Relaxed structures from a DFT study of a (001) superlattice of anatase TiO2 and SiO2; 1 and 1 cation planes in turn, stress-free

They can include metastable forms, forms that only their symmetry keeps from distorting, and reference structures, such as a clean host or a free molecule. Many lattices were held, and may come from another functional. Learned potentials proposed many of the starting structures, and made any amorphous part.

A crystal, started in the anatase structure (TiSiO4), relaxed in PBEsol with the lattice free:
{"group": "I-4m2", "cell": {"a": 3.596, "c": 9.32}, "sites": [["O", "4e", 0, 0, 0.3121], ["O", "4f", 0, 0.5, 0.5332], ["Si", "2b", 0, 0, 0.5], ["Ti", "2d", 0, 0.5, 0.75]]}

A crystal, started in the anatase structure (TiSiO4), relaxed in r2SCAN+rVV10 with the lattice free:
{"group": "I-4m2", "cell": {"a": 3.592, "c": 9.258}, "sites": [["O", "4e", 0, 0, 0.3119], ["O", "4f", 0, 0.5, 0.5317], ["Si", "2b", 0, 0, 0.5], ["Ti", "2d", 0, 0.5, 0.75]]}

A crystal, started in the anatase structure (TiSiO4), relaxed in LDA with the lattice free:
{"group": "I-4m2", "cell": {"a": 3.568, "c": 9.267}, "sites": [["O", "4e", 0, 0, 0.312], ["O", "4f", 0, 0.5, 0.5331], ["Si", "2b", 0, 0, 0.5], ["Ti", "2d", 0, 0.5, 0.75]]}
